Relaxed surfaces of Ag2ZnSnTe4 (I-4)

Miller indices refer to the conventional cell with roughly a = 6.5 Å, c = 12.8 Å. A slab's termination, or an adsorbate's site, needn't be the most stable one. Unless it was free, the lattice is the bulk crystal's, which may come from another functional.

A (233) slab (14 Ag, 7 Sn, 28 Te and 7 Zn atoms), relaxed in r2SCAN+rVV10 with the first 22 atoms held:
56
Lattice="11.8466 0 0 4.7463 13.0976 0 0 0 25.5828" pbc="T T F"
Zn 14.87 12.164 10.65
Te 11.515 8.122 10.895
Ag 10.67 10.761 11.057
Te 7.476 6.789 11.305
Ag 6.469 9.358 11.464
Te 3.178 5.343 11.571
Sn 14.114 7.954 11.871
Te 10.806 4.08 12.084
Zn 9.914 6.551 12.278
Te 6.558 2.509 12.523
Ag 5.713 5.148 12.685
Te 2.52 1.176 12.933
Ag 1.512 3.745 13.092
Te 14.814 12.828 13.199
Sn 9.158 2.342 13.499
Te 10.596 11.565 13.712
Zn 4.957 0.939 13.906
Te 6.347 9.994 14.151
Ag 5.502 12.633 14.313
Te 14.156 8.661 14.561
Ag 13.148 11.23 14.72
Te 9.857 7.215 14.827
Te 9.108 7.299 7.209
Te 5 5.758 7.406
Te 12.807 4.489 7.667
Te 8.407 3.079 8.343
Zn 8.393 9.289 8.493
Sn 7.442 5.602 8.744
Ag 4.382 7.949 8.652
Te 4.236 2.128 8.838
Ag 11.315 6.404 8.771
Zn 3.153 4.579 9.005
Te 11.674 0.583 9.138
Ag 10.972 3.34 9.352
Te 12.54 12.134 9.504
Ag 6.747 1.503 9.937
Sn 2.356 0.693 10.185
Te 8.119 11.099 10.157
Te 3.933 9.712 10.521
Sn 8.942 9.856 15.166
Te 5.404 5.813 15.365
Ag 12.456 6.729 15.364
Zn 4.812 8.342 15.597
Ag 8.033 5.371 15.664
Te 13.359 4.264 15.84
Te 9.095 2.871 16.255
Te 4.877 1.663 16.421
Zn 11.663 2.479 16.436
Ag 7.47 0.68 16.695
Te 0.609 0.168 17.13
Ag 8.026 12.704 17.18
Sn 15.114 11.32 17.31
Sn 4.009 4.264 17.358
Te 12.281 11.209 17.508
Te 9.269 10.41 17.845
Te 4.702 9.145 18.058

A (231) slab (12 Ag, 6 Sn, 24 Te and 6 Zn atoms), relaxed in r2SCAN+rVV10 with the first 18 atoms held:
48
Lattice="7.663 0 0 -2.0119 18.7954 0 0 0 24.7328" pbc="T T F"
Te 0.418 15.354 10.517
Ag 6.494 5.17 10.708
Te 3.859 4.346 10.992
Zn 0.325 12.797 11.146
Te 5.509 11.931 11.357
Sn 3.831 1.628 11.585
Te 1.192 0.761 11.72
Ag 5.326 9.255 12.023
Te 2.755 8.27 12.271
Ag -0.843 16.882 12.462
Te 4.184 16.058 12.745
Zn 2.663 5.713 12.9
Te 0.183 4.848 13.111
Sn 4.157 13.34 13.339
Te 1.517 12.473 13.474
Ag 0 2.171 13.777
Te 5.092 1.186 14.025
Ag 1.494 9.798 14.216
Te -1.25 18.485 7.449
Te 2.652 7.257 7.712
Te 3.944 14.849 7.768
Te -0.366 3.809 8.356
Ag 1.184 18.673 8.375
Zn 4.928 7.596 8.591
Sn -1.661 16.178 8.88
Te 1.345 11.518 9.031
Ag 1.935 4.861 9.156
Zn 0.166 1.574 9.377
Ag 3.736 12.786 9.499
Te 5.379 0.236 9.76
Sn 1.682 8.893 9.791
Ag 3.206 16.184 10.131
Te 6.758 7.855 10.205
Te 6.508 8.961 14.514
Zn 2.951 17.421 14.719
Te 0.481 16.615 14.907
Ag -0.207 13.986 14.968
Sn 6.504 6.222 15.112
Te 3.845 5.419 15.231
Ag 3.191 2.698 15.289
Zn 4.649 10.262 15.77
Te 5.158 12.88 15.846
Sn -1.276 18.55 16.013
Te 0.798 2.528 16.518
Ag 2.124 7.183 16.504
Te 2.455 9.805 16.838
Te 4.292 17.053 16.879
Te 0.155 5.511 17.4

A (231) slab (12 Ag, 6 Sn, 24 Te and 6 Zn atoms), relaxed in r2SCAN+rVV10 with the first 20 atoms held:
48
Lattice="7.663 0 0 -2.0119 18.7954 0 0 0 26.374" pbc="T T F"
Ag 4.157 12.254 11.146
Te 1.521 11.43 11.43
Zn 0 1.086 11.585
Te 5.183 0.22 11.795
Sn 1.494 8.712 12.023
Te 6.517 7.845 12.158
Ag 2.988 16.339 12.462
Te 0.418 15.354 12.71
Ag 6.494 5.17 12.9
Te 3.859 4.346 13.184
Zn 0.325 12.797 13.339
Te 5.509 11.931 13.549
Sn 3.831 1.628 13.777
Te 1.192 0.761 13.912
Ag 5.326 9.255 14.216
Te 2.755 8.27 14.463
Ag -0.843 16.882 14.654
Te 4.184 16.058 14.938
Zn 2.663 5.713 15.093
Te 0.183 4.848 15.303
Te 2.726 17.686 6.808
Ag 4.869 18.291 8.177
Te 0.36 14.403 8.269
Zn 2.608 15.772 8.445
Te 5.067 10.817 8.93
Ag 2.145 18.608 9.292
Ag -0.331 12.08 9.555
Te -0.696 18.548 9.748
Te 2.744 7.295 10.038
Zn 4.937 8.745 10.306
Sn -0.879 15.808 10.281
Te 4.13 14.921 10.408
Te -0.281 3.551 10.788
Ag 1.947 4.929 11.298
Ag 1.047 10.019 15.686
Te 1.431 12.72 15.729
Sn 4.206 13.31 15.685
Te 5.178 1.167 16.142
Ag 0.228 2.077 16.186
Sn 6.156 6.603 16.518
Zn 2.892 17.391 16.814
Te 6.389 9.233 16.861
Te 0.462 16.44 17.112
Ag 3.505 2.881 17.398
Te 3.801 5.61 17.486
Sn -1.164 18.396 18.082
Te 1.277 2.182 18.752
Te 4.192 17.46 19.085

A (121) slab (16 Ag, 8 Sn, 32 Te and 8 Zn atoms), relaxed in r2SCAN+rVV10 with the first 26 atoms held:
64
Lattice="11.8466 0 0 -0.4211 15.3201 0 0 0 25.535" pbc="T T F"
Te -0.089 6.467 10.746
Te -0.3 14.127 10.746
Ag 4.957 5.138 11.039
Ag 4.746 12.798 11.039
Te 4.16 0.022 11.43
Te 3.949 7.682 11.43
Sn 9.158 6.423 11.735
Sn 8.947 14.083 11.735
Te 8.458 1.379 11.997
Te 8.248 9.039 11.997
Zn 1.722 0.047 12.431
Zn 1.512 7.707 12.431
Te 0.83 2.503 12.768
Te 0.619 10.163 12.768
Ag 5.923 1.332 13.127
Ag 5.713 8.992 13.127
Te 5.078 3.945 13.53
Te 4.868 11.605 13.53
Ag 10.124 2.616 13.823
Ag 9.914 10.277 13.823
Te 9.116 5.161 14.214
Te 8.906 12.821 14.214
Sn 2.478 3.901 14.519
Sn 2.268 11.561 14.519
Te 1.569 6.517 14.781
Te 1.358 14.177 14.781
Te 2.402 7.311 7.472
Te 6.397 9.276 7.77
Te 6.55 1.698 8.055
Te 10.768 3.169 8.178
Te 10.506 10.421 8.313
Ag 6.918 6.88 8.661
Ag 0.209 8.309 8.727
Te 3.11 4.708 8.891
Sn 3.899 9.101 9.013
Te 3.02 11.683 9.145
Ag 5.986 14.64 9.229
Ag 11.592 1.097 9.509
Zn 8.716 2.37 9.496
Zn 8.31 9.916 9.506
Sn 4.468 2.375 9.793
Te 7.569 4.826 10.141
Te 7.389 12.517 10.074
Ag 0.751 3.777 10.226
Ag 0.477 11.267 10.159
Zn 6.71 5.277 15.253
Zn 6.412 12.895 15.306
Ag 10.668 14.344 15.48
Te 6.045 0.129 15.626
Te 5.972 7.767 15.622
Ag 10.93 6.28 16.011
Ag 3.341 8.205 15.992
Ag 3.415 0.665 16.107
Te 9.761 8.872 16.199
Te 10.068 1.321 16.289
Zn 0.076 9.824 16.812
Te 2.274 2.972 17.125
Te 2.431 10.546 17.14
Zn 11.506 3.208 17.187
Te 6.47 11.786 17.629
Te 7.352 4.184 17.656
Sn 7.646 1.194 17.803
Sn 7.279 9.132 17.848
Te 9.973 4.979 18.296

A (132) slab (12 Ag, 6 Sn, 24 Te and 6 Zn atoms), relaxed in r2SCAN+rVV10 with the first 16 atoms held:
48
Lattice="7.663 0 0 2.9883 17.1654 0 0 0 24.5401" pbc="T T F"
Sn 3.831 3.566 11.041
Zn 2.663 7.858 11.041
Ag 9.157 12.149 11.041
Ag 7.988 16.44 11.041
Te 1.192 2.782 11.435
Te 7.846 7.098 11.507
Te 6.522 11.451 11.564
Te 5.418 15.579 11.579
Ag 1.169 0.464 12.961
Ag 7.663 4.755 12.961
Sn 6.494 9.046 12.961
Zn 5.326 13.338 12.961
Te 3.854 8.262 13.356
Te 2.846 12.578 13.427
Te 5.092 3.893 13.499
Te 9.184 16.931 13.484
Te 7.508 4.357 7.178
Te 6.538 8.777 7.405
Te 0.911 0.355 7.534
Te 5.286 13.23 7.461
Sn 8.421 10.602 7.937
Zn 7.763 13.151 8.026
Ag 3.304 1.061 8.297
Ag 1.97 5.336 8.325
Ag 6.95 6.439 8.91
Zn 7.915 2.587 8.956
Ag 5.511 10.818 9
Sn 4.228 15.237 9.072
Te 9.228 14.506 9.599
Te 5.395 1.685 9.728
Te 4.087 6.031 9.727
Te 2.862 10.076 9.687
Zn 4.916 1.677 14.901
Sn 9.171 14.502 14.857
Ag 4.208 6.079 15.011
Ag 2.852 10.3 15.055
Te 1.516 5.183 15.237
Te 6.593 13.536 15.28
Te 2.427 0.968 15.412
Te 7.606 9.212 15.523
Zn 7.211 6.617 15.98
Ag 4.965 15.575 16.133
Ag 5.598 10.979 16.176
Te 6.168 2.7 17.112
Sn 1.473 3.093 17.204
Te 2.866 14.293 17.341
Te 5.434 5.389 17.401
Te 3.347 11.539 17.535

A (305) slab (14 Ag, 7 Sn, 28 Te and 7 Zn atoms), relaxed in r2SCAN+rVV10 with the first 20 atoms held:
56
Lattice="6.3883 0 0 -3.1941 24.493 0 0 0 25.5055" pbc="T T F"
Te 1.545 16.12 10.84
Sn 0 13.815 11.04
Te 1.654 11.582 11.157
Ag 0 9.386 11.444
Te 1.649 7.187 11.735
Ag 0 4.957 11.848
Te 1.54 2.656 12.043
Zn 0 0.528 12.251
Te -1.649 22.896 12.455
Sn 3.194 20.591 12.655
Te -1.54 18.358 12.772
Ag 3.194 16.162 13.058
Te -1.545 13.963 13.349
Ag 3.194 11.733 13.462
Te 4.734 9.431 13.658
Zn 3.194 7.303 13.866
Te 4.739 5.179 14.069
Sn 3.194 2.874 14.269
Te 4.849 0.641 14.386
Ag 0 22.938 14.673
Te 1.545 2.665 7.301
Te 1.557 6.888 7.295
Te -1.37 22.586 7.623
Zn 0.373 4.824 8.195
Te -1.238 18.112 8.204
Sn 0.654 0.353 8.451
Te -1.483 13.555 8.739
Ag -2.492 20.42 8.862
Te 4.908 9.264 9.064
Ag 3.749 16.058 9.232
Sn 3.225 7.091 9.434
Zn 3.688 11.46 9.599
Ag 3.006 2.392 9.662
Te 4.684 4.688 9.678
Te 4.849 0.304 10.095
Ag -0.208 22.445 10.138
Te 1.591 20.324 10.399
Zn -0.11 18.217 10.472
Te 1.641 20.736 14.95
Te 1.414 16.272 15.193
Ag -0.18 18.605 15.167
Zn 0.014 14.004 15.472
Te 1.587 11.936 15.671
Ag 0.335 4.715 15.793
Sn 0.009 9.634 15.882
Ag 0.68 0.534 16.036
Te 1.575 7.327 16
Zn -2.673 21.044 16.437
Te 2.001 2.884 16.727
Sn 3.639 16.504 16.728
Te -1.251 22.919 17.196
Ag 3.713 11.784 17.324
Ag 3.311 8.735 17.391
Te -1.646 18.844 17.528
Te -1.462 14.275 17.652
Te -1.006 9.943 18.446
